Relaxed structures: KAlF4

The outermost plane of F on both faces of a (100) film of KAlF4 was replaced by H, Cl or Br. The film has 12 atoms in its cell. They relaxed, at the in-plane lattice that an earlier step gave it.

A (100) film of KAlF4, about 7 Å thick (on the ordered crystal's own axes), relaxed in PBE (Quantum ESPRESSO):
12
Lattice="7.3205 0 0 0 3.7271 0 0 0 19.6021" pbc="T T F"
F 3.66 1.001 6.464
F 2.111 2.893 7.84
F 5.21 2.893 7.84
Al 3.66 3.652 7.76
K 0 0.926 8.248
F 3.66 0.749 9.295
F 0 2.612 10.307
K 3.66 2.789 11.355
F 1.549 1.029 11.762
F 5.771 1.029 11.762
Al 0 1.789 11.842
F 0 2.864 13.138

A (100) film of KAlF4, about 7 Å thick (on the ordered crystal's own axes), with H for the outermost F, relaxed in PBE (Quantum ESPRESSO):
12
Lattice="7.3205 0 0 0 3.7271 0 0 0 19.691" pbc="T T F"
H 3.66 0.936 6.453
Al 3.66 0.02 7.741
F 2.143 2.893 7.856
F 5.177 2.893 7.856
K 0 0.862 8.422
F 3.66 0.783 9.318
F 0 2.647 10.373
K 3.66 2.726 11.269
F 1.517 1.029 11.835
F 5.804 1.029 11.835
Al 0 1.883 11.95
H 0 2.8 13.238

A (100) film of KAlF4, about 7 Å thick (on the ordered crystal's own axes), with Cl for the outermost F, relaxed in PBE (Quantum ESPRESSO):
12
Lattice="7.3205 0 0 0 3.7271 0 0 0 19.691" pbc="T T F"
Cl 3.66 1.06 5.998
Al 3.66 3.568 7.763
F 2.083 2.877 7.951
F 5.237 2.877 7.951
K 0 0.947 8.37
F 3.66 0.785 9.233
F 0 2.649 10.458
K 3.66 2.81 11.321
F 1.577 1.013 11.74
F 5.743 1.013 11.74
Al 0 1.705 11.928
Cl 0 2.923 13.693

A (100) film of KAlF4, about 7 Å thick (on the ordered crystal's own axes), with Br for the outermost F, relaxed in PBE (Quantum ESPRESSO):
12
Lattice="7.3205 0 0 0 3.7271 0 0 0 19.691" pbc="T T F"
Br 3.66 1.161 5.858
Al 3.66 3.492 7.726
F 2.052 2.874 7.952
F 5.268 2.874 7.952
K 0 0.951 8.407
F 3.66 0.762 9.171
F 0 2.625 10.52
K 3.66 2.814 11.284
F 1.608 1.01 11.739
F 5.713 1.01 11.739
Al 0 1.628 11.965
Br 0 3.025 13.833
